Relaxed structures: Fm-3m Ar(100) on Pbcn MgTe2O5(001)

6 cells of Ar(100) on 1 of MgTe2O5(001), with [011] along [100]; the film is strained by −1.4% and −3.6% in the plane and +4.0% along its normal. The learned potential PET-MAD placed the film on the substrate, for up to three pairs of terminations. DFT then relaxed up to 6 Å on each side of the interface, with the rest of the substrate held and the rest of the film rigid, and the same atoms of each slab alone.

The interface (Ar42Mg14O70Te28), relaxed in r2SCAN+rVV10:
154
Lattice="7.2171 0 0 0 10.5865 0 0 0 53.76" pbc="T T F"
Te 6.075 3.821 6.618
Te 4.749 9.116 6.616
O 4.499 4.698 6.96
O 6.326 9.992 6.957
O 5.9 2.233 7.61
O 4.917 7.529 7.608
O 0.078 4.672 7.835
O 3.526 9.963 7.835
Mg 0.074 0.663 8.155
Mg 3.531 5.957 8.155
O 1.459 2.101 8.365
O 2.141 7.391 8.37
O 2.524 4.588 9.2
O 1.083 9.883 9.202
Te 0.975 3.573 9.38
Te 2.631 8.864 9.383
Te 4.531 1.651 9.473
Te 6.293 6.943 9.474
O 6.136 0.743 9.809
O 4.688 6.036 9.811
O 4.928 3.147 10.544
O 5.9 8.439 10.546
O 3.588 0.653 10.933
O 0.022 5.948 10.931
Mg 3.588 4.689 10.963
Mg 0.018 9.984 10.963
O 2.184 3.142 11.354
O 1.425 8.435 11.355
O 1.075 0.698 12.138
O 2.534 5.991 12.138
Te 2.648 1.641 12.398
Te 0.96 6.934 12.398
Te 6.257 3.653 12.467
Te 4.569 8.946 12.467
O 4.683 4.596 12.728
O 6.142 9.889 12.728
O 5.841 2.166 13.523
O 4.985 7.459 13.523
Mg 0 0.598 13.918
O 0 4.642 13.918
Mg 3.609 5.891 13.918
O 3.609 9.936 13.918
O 1.376 2.166 14.313
O 2.232 7.459 14.313
O 2.534 4.596 15.107
O 1.075 9.889 15.107
Te 4.569 1.641 15.437
Te 0.96 3.653 15.368
Te 6.257 6.934 15.437
Te 2.648 8.946 15.368
O 6.142 0.698 15.698
O 4.683 5.991 15.698
O 4.985 3.128 16.492
O 5.841 8.421 16.492
O 3.609 0.651 16.887
Mg 3.609 4.695 16.887
O 0 5.944 16.887
Mg 0 9.989 16.887
O 2.232 3.128 17.282
O 1.376 8.421 17.282
O 1.075 0.698 18.077
O 2.534 5.991 18.077
Te 2.648 1.641 18.338
Te 0.96 6.934 18.338
Te 6.257 3.653 18.407
Te 4.569 8.946 18.407
O 4.683 4.596 18.667
O 6.142 9.889 18.667
O 5.841 2.166 19.462
O 4.985 7.459 19.462
Mg 0 0.598 19.857
O 0 4.642 19.857
Mg 3.609 5.891 19.857
O 3.609 9.936 19.857
O 1.376 2.166 20.252
O 2.232 7.459 20.252
O 2.534 4.596 21.047
O 1.075 9.889 21.047
Te 0.96 3.653 21.307
Te 2.648 8.946 21.307
Te 4.569 1.641 21.377
Te 6.257 6.934 21.377
O 6.134 0.675 21.613
O 4.691 5.968 21.614
O 5.046 3.123 22.424
O 5.78 8.416 22.423
O 3.629 0.654 22.842
Mg 3.637 4.685 22.814
O 7.196 5.95 22.845
Mg 7.189 9.978 22.812
O 2.298 3.138 23.249
O 1.31 8.432 23.25
O 1.079 0.747 23.957
O 2.53 6.039 23.961
Te 2.688 1.634 24.293
Te 0.922 6.929 24.295
Te 6.246 3.571 24.415
Te 4.58 8.86 24.416
O 4.706 4.589 24.581
O 6.119 9.882 24.578
O 5.756 2.1 25.41
O 5.072 7.395 25.42
Mg 7.147 0.659 25.624
Mg 3.679 5.953 25.63
O 7.14 4.641 25.965
O 3.685 9.939 25.958
O 1.302 2.202 26.223
O 2.314 7.5 26.221
O 2.723 4.641 26.784
O 0.883 9.928 26.767
Te 1.15 3.802 27.172
Te 2.459 9.102 27.166
Ar 7.114 7.085 28.883
Ar 5.373 10.576 29.215
Ar 5.342 3.709 29.597
Ar 1.613 0.719 30.105
Ar 3.799 7.155 30.246
Ar 1.934 4.153 30.776
Ar 6.819 6.022 32.609
Ar 5.426 9.392 32.72
Ar 1.825 8.965 32.816
Ar 6.873 2.275 32.952
Ar 3.307 1.871 33.248
Ar 3.382 5.643 33.49
Ar 1.542 0.298 35.979
Ar 5.151 0.298 35.979
Ar 1.542 3.827 35.979
Ar 5.151 3.827 35.979
Ar 1.542 7.356 35.979
Ar 5.151 7.356 35.979
Ar 3.346 2.063 38.671
Ar 6.955 2.063 38.671
Ar 3.346 5.591 38.671
Ar 6.955 5.591 38.671
Ar 3.346 9.12 38.671
Ar 6.955 9.12 38.671
Ar 1.542 0.298 41.363
Ar 5.151 0.298 41.363
Ar 1.542 3.827 41.363
Ar 5.151 3.827 41.363
Ar 1.542 7.356 41.363
Ar 5.151 7.356 41.363
Ar 3.327 2.058 44.219
Ar 6.935 2.058 44.219
Ar 3.327 5.587 44.219
Ar 6.935 5.587 44.219
Ar 3.327 9.116 44.219
Ar 6.935 9.116 44.219
Ar 1.484 0.291 47.001
Ar 5.092 0.291 47.001
Ar 1.484 3.82 47.001
Ar 5.092 3.82 47.001
Ar 1.484 7.348 47.001
Ar 5.092 7.348 47.001

The strained slab of Fm-3m Ar(100) alone (Ar42), relaxed in r2SCAN+rVV10:
42
Lattice="7.2171 0 0 0 10.5865 0 0 0 32" pbc="T T F"
Ar 5.385 10.429 7.125
Ar 0.622 7.632 7.241
Ar 1.767 0.52 7.654
Ar 5.341 3.417 7.918
Ar 4.219 6.95 7.921
Ar 1.698 4.155 7.956
Ar 6.907 6.015 10.476
Ar 2.158 8.864 10.515
Ar 5.752 9.499 10.608
Ar 3.439 1.842 10.671
Ar 7.082 2.336 10.995
Ar 3.373 5.448 11.147
Ar 1.622 0.294 13.853
Ar 5.23 0.294 13.853
Ar 1.622 3.823 13.853
Ar 5.23 3.823 13.853
Ar 1.622 7.351 13.853
Ar 5.23 7.351 13.853
Ar 3.426 2.058 16.544
Ar 7.035 2.058 16.544
Ar 3.426 5.587 16.544
Ar 7.035 5.587 16.544
Ar 3.426 9.116 16.544
Ar 7.035 9.116 16.544
Ar 1.622 0.294 19.236
Ar 5.23 0.294 19.236
Ar 1.622 3.823 19.236
Ar 5.23 3.823 19.236
Ar 1.622 7.351 19.236
Ar 5.23 7.351 19.236
Ar 3.407 2.054 22.093
Ar 7.015 2.054 22.093
Ar 3.407 5.583 22.093
Ar 7.015 5.583 22.093
Ar 3.407 9.111 22.093
Ar 7.015 9.111 22.093
Ar 1.563 0.286 24.875
Ar 5.172 0.286 24.875
Ar 1.563 3.815 24.875
Ar 5.172 3.815 24.875
Ar 1.563 7.344 24.875
Ar 5.172 7.344 24.875
